Relaxed structures: CuZn(110) on Nb-ended Nb2AlC(0001) (211 MAX structure)

The metal film is strained to fit the substrate, and the learned potential PET-MAD placed it. DFT then relaxed the substrate's upper half and the film's two nearest planes, with the rest of the film rigid.

The strained film alone (32 Cu and 32 Zn atoms), relaxed in r2SCAN+rVV10:
64
Lattice="6.1979 5.3676 0 -7.7474 8.0513 0 0 0 31.3851" pbc="T T F"
Zn 2.316 2.37 19.421
Zn 0.382 4.38 19.421
Zn 5.413 5.057 19.416
Zn -1.559 6.393 19.441
Zn 3.477 7.07 19.414
Zn -3.505 8.405 19.423
Zn 1.53 9.081 19.419
Zn -0.393 11.096 19.417
Cu -2.13 4.046 19.64
Cu -0.203 2.04 19.651
Cu 2.897 4.722 19.662
Cu -4.072 6.054 19.655
Cu 0.967 6.73 19.666
Cu -6.021 8.078 19.662
Cu -0.987 8.75 19.667
Cu -2.912 10.755 19.665
Cu 1.36 3.392 21.63
Cu -0.573 5.402 21.634
Cu 4.457 6.078 21.626
Cu -2.518 7.421 21.631
Cu 2.519 8.09 21.627
Cu -4.456 9.432 21.63
Cu 0.583 10.101 21.631
Cu -1.351 12.115 21.623
Zn 0.776 1.046 21.714
Zn -1.159 3.058 21.708
Zn 3.879 3.73 21.714
Zn -3.094 5.071 21.712
Zn 1.942 5.741 21.714
Zn -5.031 7.081 21.71
Zn 0 7.754 21.71
Zn -1.935 9.77 21.718
Cu -0.166 2.074 23.788
Zn 2.351 2.41 23.788
Cu -2.103 4.087 23.788
Zn 0.415 4.423 23.788
Cu 2.933 4.758 23.788
Zn 5.45 5.094 23.788
Cu -4.04 6.1 23.788
Zn -1.522 6.435 23.788
Cu 0.996 6.771 23.788
Zn 3.514 7.106 23.788
Cu -5.977 8.113 23.788
Zn -3.459 8.448 23.788
Cu -0.941 8.784 23.788
Zn 1.577 9.119 23.788
Cu -2.878 10.796 23.788
Zn -0.36 11.132 23.788
Zn 0.802 1.068 25.843
Zn -1.135 3.081 25.843
Cu 1.383 3.416 25.843
Zn 3.901 3.752 25.843
Zn -3.072 5.093 25.843
Cu -0.554 5.429 25.843
Zn 1.964 5.764 25.843
Cu 4.482 6.1 25.843
Zn -5.009 7.106 25.843
Cu -2.491 7.442 25.843
Zn 0.027 7.777 25.843
Cu 2.545 8.113 25.843
Cu -4.427 9.455 25.843
Zn -1.91 9.79 25.843
Cu 0.608 10.126 25.843
Cu -1.328 12.138 25.843

The substrate's slab alone (22 Al, 22 C and 44 Nb atoms), relaxed in r2SCAN+rVV10:
88
Lattice="6.1979 5.3676 0 -7.7474 8.0513 0 0 0 31.3851" pbc="T T F"
Al 0 1.789 5.5
Al -1.549 4.473 5.5
Al 1.55 4.473 5.5
Al 4.649 4.473 5.5
Al -6.198 7.157 5.5
Al -3.099 7.157 5.5
Al 0 7.157 5.5
Al 3.099 7.157 5.5
Al -4.648 9.841 5.5
Al -1.549 9.841 5.5
Al 1.55 9.841 5.5
Nb -3.096 3.58 7.708
Nb 0.003 3.58 7.708
Nb 3.102 3.58 7.708
Nb -4.646 6.263 7.708
Nb -1.547 6.263 7.708
Nb 1.552 6.263 7.708
Nb 4.651 6.263 7.708
Nb -6.195 8.947 7.708
Nb -3.096 8.947 7.708
Nb 0.003 8.947 7.708
Nb -1.547 11.631 7.708
C 0.001 0 8.96
C -1.548 2.684 8.96
C 1.551 2.684 8.96
C -3.098 5.368 8.96
C 0.001 5.368 8.96
C 3.1 5.368 8.96
C -4.647 8.052 8.96
C -1.548 8.052 8.96
C 1.551 8.052 8.96
C -3.098 10.736 8.96
C 0.001 10.736 8.96
Nb 0 1.789 10.206
Nb -1.55 4.473 10.206
Nb 1.55 4.473 10.206
Nb 4.649 4.473 10.206
Nb -6.198 7.157 10.206
Nb -3.099 7.157 10.206
Nb 0 7.157 10.206
Nb 3.099 7.157 10.206
Nb -4.648 9.841 10.206
Nb -1.549 9.841 10.206
Nb 1.55 9.841 10.206
Al -3.099 3.578 12.439
Al 0 3.578 12.439
Al 3.099 3.578 12.439
Al -4.648 6.262 12.439
Al -1.55 6.262 12.439
Al 1.55 6.262 12.439
Al 4.648 6.262 12.439
Al -6.198 8.946 12.439
Al -3.099 8.946 12.439
Al 0 8.946 12.439
Al -1.549 11.63 12.439
Nb 0 1.787 14.69
Nb -1.549 4.471 14.69
Nb 1.55 4.471 14.69
Nb 4.649 4.471 14.69
Nb -6.197 7.155 14.69
Nb -3.098 7.155 14.69
Nb 0 7.155 14.69
Nb 3.099 7.155 14.69
Nb -4.648 9.839 14.69
Nb -1.549 9.839 14.69
Nb 1.55 9.839 14.69
C -1.548 2.682 15.952
C 1.551 2.682 15.952
C -3.098 5.366 15.952
C 0.001 5.366 15.952
C 3.1 5.366 15.952
C -7.746 8.05 15.952
C -4.647 8.05 15.952
C -1.548 8.05 15.952
C 1.55 8.05 15.952
C -3.098 10.733 15.952
C 0.001 10.733 15.952
Nb -3.098 3.577 17.129
Nb 0.001 3.577 17.129
Nb 3.1 3.577 17.129
Nb -4.647 6.26 17.129
Nb -1.548 6.26 17.129
Nb 1.551 6.26 17.129
Nb 4.65 6.26 17.129
Nb -6.196 8.944 17.129
Nb -3.098 8.944 17.129
Nb 0.001 8.944 17.129
Nb -1.548 11.628 17.129

The strained film alone (32 Cu and 32 Zn atoms), relaxed in r2SCAN+rVV10:
64
Lattice="6.1979 5.3676 0 -7.7474 8.0513 0 0 0 31.3851" pbc="T T F"
Zn 2.437 2.439 19.147
Zn 0.5 4.451 19.147
Zn 5.536 5.122 19.147
Zn -1.437 6.464 19.147
Zn 3.599 7.135 19.147
Zn -3.374 8.477 19.147
Zn 1.662 9.148 19.147
Zn -0.274 11.161 19.147
Cu -0.081 2.103 19.367
Cu -2.018 4.116 19.367
Cu 3.018 4.787 19.367
Cu -3.955 6.129 19.367
Cu 1.081 6.799 19.367
Cu -5.892 8.141 19.367
Cu -0.856 8.812 19.367
Cu -2.793 10.825 19.367
Zn 0.882 1.092 21.442
Zn -1.055 3.105 21.442
Cu 1.463 3.44 21.386
Zn 3.981 3.776 21.442
Zn -2.992 5.118 21.442
Cu -0.473 5.453 21.386
Zn 2.044 5.789 21.442
Cu 4.562 6.124 21.386
Zn -4.929 7.131 21.442
Cu -2.41 7.466 21.386
Zn 0.107 7.802 21.442
Cu 2.626 8.137 21.386
Cu -4.347 9.478 21.386
Zn -1.83 9.815 21.442
Cu 0.689 10.149 21.386
Cu -1.248 12.162 21.386
Cu -0.083 2.101 23.528
Zn 2.435 2.437 23.528
Cu -2.02 4.114 23.528
Zn 0.498 4.449 23.528
Cu 3.016 4.785 23.528
Zn 5.534 5.12 23.528
Cu -3.957 6.127 23.528
Zn -1.439 6.462 23.528
Cu 1.079 6.798 23.528
Zn 3.597 7.133 23.528
Cu -5.893 8.139 23.528
Zn -3.376 8.475 23.528
Cu -0.858 8.81 23.528
Zn 1.66 9.146 23.528
Cu -2.794 10.823 23.528
Zn -0.276 11.159 23.528
Zn 0.886 1.095 25.583
Zn -1.051 3.107 25.583
Cu 1.467 3.443 25.583
Zn 3.985 3.778 25.583
Zn -2.988 5.12 25.583
Cu -0.47 5.456 25.583
Zn 2.048 5.791 25.583
Cu 4.566 6.127 25.583
Zn -4.925 7.133 25.583
Cu -2.407 7.469 25.583
Zn 0.111 7.804 25.583
Cu 2.629 8.139 25.583
Cu -4.344 9.481 25.583
Zn -1.826 9.817 25.583
Cu 0.692 10.152 25.583
Cu -1.245 12.165 25.583
